Relaxed surfaces of Zr5N4 (P-3m1)

Miller indices refer to the conventional cell with roughly a = 3.3 Å, c = 13.2 Å. A slab's termination, or an adsorbate's site, needn't be the most stable one. Unless it was free, the lattice is the bulk crystal's, which may come from another functional.

A (10-13) slab (20 N and 25 Zr atoms), relaxed in r2SCAN:
45
Lattice="3.2561 0 0 1.628 15.6712 0 0 0 25.1358" pbc="T T F"
N 1.629 1.79 7.578
Zr 3.258 3.282 7.55
Zr 3.258 0.181 7.834
N 3.257 14.226 7.797
N 3.257 11.081 7.872
N 3.256 7.841 7.952
Zr 1.629 12.64 7.995
Zr 1.628 6.348 8.123
Zr 1.628 9.475 8.113
Zr 1.63 1.903 9.922
N 3.257 0.293 9.98
Zr 3.257 14.369 10.147
Zr 3.256 11.11 10.234
N 1.629 12.746 10.161
Zr 3.256 7.89 10.316
N 1.628 9.512 10.308
Zr 3.256 4.647 10.411
N 1.628 6.279 10.367
Zr 3.258 0.334 12.289
N 3.257 14.426 12.44
N 3.256 11.211 12.535
Zr 1.629 12.831 12.492
Zr 1.627 6.334 12.644
N 3.256 7.954 12.601
Zr 1.628 9.582 12.568
N 3.255 4.739 12.695
Zr 1.626 3.16 12.847
Zr 3.257 14.518 14.725
N 1.628 9.653 14.828
Zr 3.256 11.274 14.82
N 1.628 12.886 14.769
Zr 3.256 8.054 14.902
Zr 3.255 4.796 14.989
N 1.627 6.419 14.975
Zr 3.254 1.59 15.213
N 1.627 3.2 15.156
Zr 1.628 9.69 17.023
Zr 1.628 12.817 17.013
Zr 1.627 6.525 17.141
N 3.256 11.324 17.184
Zr 1.627 3.312 17.302
N 3.255 4.939 17.339
N 3.256 8.084 17.264
Zr 1.626 0.212 17.585
N 3.255 1.704 17.557

A (10-14) slab (20 N and 25 Zr atoms), relaxed in r2SCAN:
45
Lattice="3.2561 0 0 0 17.3565 0 0 0 24.7063" pbc="T T F"
Zr 1.628 5.573 7.588
N 0 7.075 7.584
Zr 1.628 8.69 7.938
N 0 10.309 7.896
Zr 1.628 11.836 8.246
N 0 13.439 8.273
Zr 1.628 15.044 8.531
N 0 16.668 8.468
Zr 1.628 0.791 8.622
Zr 0 3.59 9.588
N 1.628 5.211 9.723
Zr 0 6.804 9.913
N 1.628 8.421 10.111
Zr 0 10.035 10.247
N 1.628 11.66 10.416
Zr 0 13.27 10.62
N 1.628 14.861 10.696
Zr 0 16.458 10.819
Zr 1.628 1.751 11.7
N 0 3.357 11.825
Zr 1.628 4.96 11.969
N 0 6.576 12.18
Zr 1.628 8.194 12.353
N 0 9.812 12.526
Zr 1.628 11.428 12.737
N 0 13.031 12.882
Zr 1.628 14.636 13.006
Zr 0 17.286 13.887
N 1.628 1.527 14.01
Zr 0 3.117 14.086
N 1.628 4.727 14.29
Zr 0 6.353 14.459
N 1.628 7.967 14.595
Zr 0 9.583 14.793
N 1.628 11.177 14.984
Zr 0 12.797 15.118
Zr 1.628 15.596 16.084
Zr 1.628 1.344 16.176
N 0 17.077 16.239
N 0 2.949 16.434
Zr 1.628 4.552 16.46
N 0 6.078 16.81
Zr 1.628 7.697 16.768
N 0 9.313 17.123
Zr 1.628 10.814 17.118

A (10-12) slab (16 N and 20 Zr atoms), relaxed in r2SCAN:
36
Lattice="3.2561 0 0 0 14.3467 0 0 0 25.55" pbc="T T F"
Zr 0 3.78 7.587
N 1.628 2.412 7.815
Zr 0 0.911 8.41
N 1.628 13.666 8.633
Zr 0 12.179 9.073
N 1.628 10.601 9.239
Zr 0 9.063 9.667
N 1.628 7.497 9.87
Zr 1.628 3.013 10.12
Zr 0 5.939 10.091
N 0 1.432 10.524
Zr 1.628 14.243 10.929
N 0 12.622 11.143
Zr 1.628 11.044 11.578
N 0 9.429 11.734
Zr 1.628 7.827 12.139
N 0 6.261 12.339
Zr 0 1.853 12.771
Zr 1.628 4.734 12.78
N 1.628 0.326 13.211
Zr 0 13.107 13.411
N 1.628 11.505 13.816
Zr 0 9.89 13.972
N 1.628 8.312 14.407
Zr 0 6.691 14.621
N 1.628 5.155 15.026
Zr 0 3.575 15.43
Zr 1.628 0.649 15.459
N 0 13.437 15.68
Zr 1.628 11.871 15.883
N 0 10.333 16.311
Zr 1.628 8.755 16.477
N 0 7.268 16.917
Zr 1.628 5.677 17.14
N 0 4.176 17.735
Zr 1.628 2.808 17.963

A (10-13) slab (16 N and 20 Zr atoms), relaxed in RPBE:
36
Lattice="3.281 0 0 1.6405 15.7686 0 0 0 22.8297" pbc="T T F"
N 1.641 1.799 7.574
Zr 3.281 3.273 7.573
N 3.281 14.306 7.8
Zr 3.281 0.177 7.872
N 3.281 7.882 7.941
N 3.281 11.141 7.918
Zr 1.64 12.743 8.016
Zr 1.64 6.37 8.129
Zr 1.64 9.506 8.106
Zr 1.641 1.887 9.948
N 3.281 0.29 10.069
N 1.64 12.817 10.144
N 1.64 9.563 10.237
Zr 3.281 14.467 10.201
N 1.64 6.27 10.325
Zr 3.281 7.904 10.346
Zr 3.281 11.18 10.317
Zr 3.281 4.661 10.455
Zr 3.281 0.356 12.374
Zr 1.641 9.605 12.513
Zr 1.641 12.881 12.484
N 3.281 14.515 12.505
Zr 1.64 6.319 12.628
N 3.281 11.223 12.593
N 3.281 7.968 12.685
N 3.281 4.727 12.761
Zr 1.64 3.129 12.881
Zr 3.281 11.279 14.724
Zr 3.281 14.415 14.7
Zr 3.281 8.042 14.814
N 1.641 9.645 14.912
N 1.641 12.903 14.888
Zr 3.281 4.84 14.958
N 1.64 6.479 15.029
Zr 3.281 1.744 15.257
N 1.64 3.217 15.256

A (10-13) slab with CO added as an adsorbate (1 C, 32 N, 1 O and 40 Zr atoms), relaxed in RPBE with the first 36 atoms held:
74
Lattice="6.562 0 0 1.6405 15.7686 0 0 0 22.8297" pbc="T T F"
N 1.641 1.799 6.324
N 4.922 1.799 6.324
Zr 3.281 3.273 6.323
Zr 6.562 3.273 6.323
Zr 3.281 0.177 6.622
Zr 6.562 0.177 6.622
N 3.281 14.306 6.55
N 6.562 14.306 6.55
N 3.281 7.882 6.691
N 6.562 7.882 6.691
N 3.281 11.141 6.668
N 6.562 11.141 6.668
Zr 1.64 12.743 6.766
Zr 4.921 12.743 6.766
Zr 1.64 6.37 6.879
Zr 4.921 6.37 6.879
Zr 1.64 9.506 6.856
Zr 4.921 9.506 6.856
Zr 1.641 1.887 8.698
Zr 4.922 1.887 8.698
N 3.281 0.29 8.819
N 6.562 0.29 8.819
N 1.64 12.817 8.894
N 4.921 12.817 8.894
N 1.64 9.563 8.987
N 4.921 9.563 8.987
Zr 3.281 14.467 8.951
Zr 6.562 14.467 8.951
N 1.64 6.27 9.075
N 4.921 6.27 9.075
Zr 3.281 7.904 9.096
Zr 6.562 7.904 9.096
Zr 3.281 11.18 9.067
Zr 6.562 11.18 9.067
Zr 3.281 4.661 9.205
Zr 6.562 4.661 9.205
Zr 3.287 0.355 11.095
Zr 6.572 0.353 11.159
Zr 1.665 12.894 11.225
Zr 4.927 12.887 11.219
Zr 1.638 9.611 11.255
Zr 4.916 9.607 11.26
N 3.288 11.24 11.342
N 6.565 11.242 11.341
N 3.299 14.524 11.318
N 6.577 14.499 11.295
Zr 1.624 6.338 11.37
Zr 4.904 6.335 11.369
N 3.273 7.978 11.412
N 6.55 7.979 11.413
N 3.253 4.734 11.485
N 6.534 4.737 11.498
Zr 1.604 3.138 11.637
Zr 4.878 3.133 11.633
Zr 3.264 8.06 13.545
Zr 6.55 8.062 13.548
Zr 3.277 11.26 13.464
Zr 6.575 11.262 13.461
N 4.948 12.785 13.501
Zr 6.595 14.452 13.508
N 1.658 12.883 13.633
Zr 3.402 14.457 13.552
Zr 3.234 4.902 13.683
Zr 6.533 4.89 13.691
N 1.635 9.659 13.675
N 4.916 9.655 13.656
N 1.609 6.504 13.784
N 4.894 6.503 13.777
Zr 3.195 1.866 14.035
N 1.527 3.283 14.048
N 4.89 3.322 13.999
Zr 6.424 1.802 14.065
C 4.929 15.531 14.628
O 4.522 0.313 15.055

A (10-13) slab with CO added as an adsorbate (1 C, 32 N, 1 O and 40 Zr atoms), relaxed in RPBE with the first 36 atoms held:
74
Lattice="6.562 0 0 1.6405 15.7686 0 0 0 22.8297" pbc="T T F"
N 1.641 1.799 6.324
N 4.922 1.799 6.324
Zr 3.281 3.273 6.323
Zr 6.562 3.273 6.323
Zr 3.281 0.177 6.622
Zr 6.562 0.177 6.622
N 3.281 14.306 6.55
N 6.562 14.306 6.55
N 3.281 7.882 6.691
N 6.562 7.882 6.691
N 3.281 11.141 6.668
N 6.562 11.141 6.668
Zr 1.64 12.743 6.766
Zr 4.921 12.743 6.766
Zr 1.64 6.37 6.879
Zr 4.921 6.37 6.879
Zr 1.64 9.506 6.856
Zr 4.921 9.506 6.856
Zr 1.641 1.887 8.698
Zr 4.922 1.887 8.698
N 3.281 0.29 8.819
N 6.562 0.29 8.819
N 1.64 12.817 8.894
N 4.921 12.817 8.894
N 1.64 9.563 8.987
N 4.921 9.563 8.987
Zr 3.281 14.467 8.951
Zr 6.562 14.467 8.951
N 1.64 6.27 9.075
N 4.921 6.27 9.075
Zr 3.281 7.904 9.096
Zr 6.562 7.904 9.096
Zr 3.281 11.18 9.067
Zr 6.562 11.18 9.067
Zr 3.281 4.661 9.205
Zr 6.562 4.661 9.205
Zr 3.283 0.347 11.121
Zr 6.57 0.352 11.117
Zr 1.653 12.913 11.235
Zr 4.928 12.901 11.225
Zr 1.635 9.625 11.259
Zr 4.922 9.625 11.258
N 3.278 11.25 11.347
N 6.571 11.251 11.347
N 3.295 14.521 11.27
N 6.564 14.527 11.281
Zr 1.63 6.321 11.379
Zr 4.914 6.328 11.373
N 3.274 7.983 11.427
N 6.559 7.98 11.42
N 3.271 4.718 11.524
N 6.538 4.718 11.519
Zr 1.612 3.135 11.611
Zr 4.896 3.121 11.654
Zr 3.282 11.292 13.468
Zr 6.56 11.292 13.466
Zr 3.297 14.509 13.542
Zr 6.627 14.46 13.456
Zr 3.274 8.074 13.553
Zr 6.553 8.075 13.55
N 1.646 12.876 13.577
N 4.937 12.934 13.589
Zr 3.277 4.87 13.702
Zr 6.533 4.873 13.702
N 1.64 9.676 13.659
N 4.917 9.678 13.67
N 1.627 6.504 13.778
N 4.905 6.504 13.771
N 1.6 3.317 13.919
N 4.892 3.29 14.037
Zr 6.547 1.729 14.08
Zr 3.106 1.723 14.177
C 1.628 0.448 15.023
O 2.097 15.505 15.191
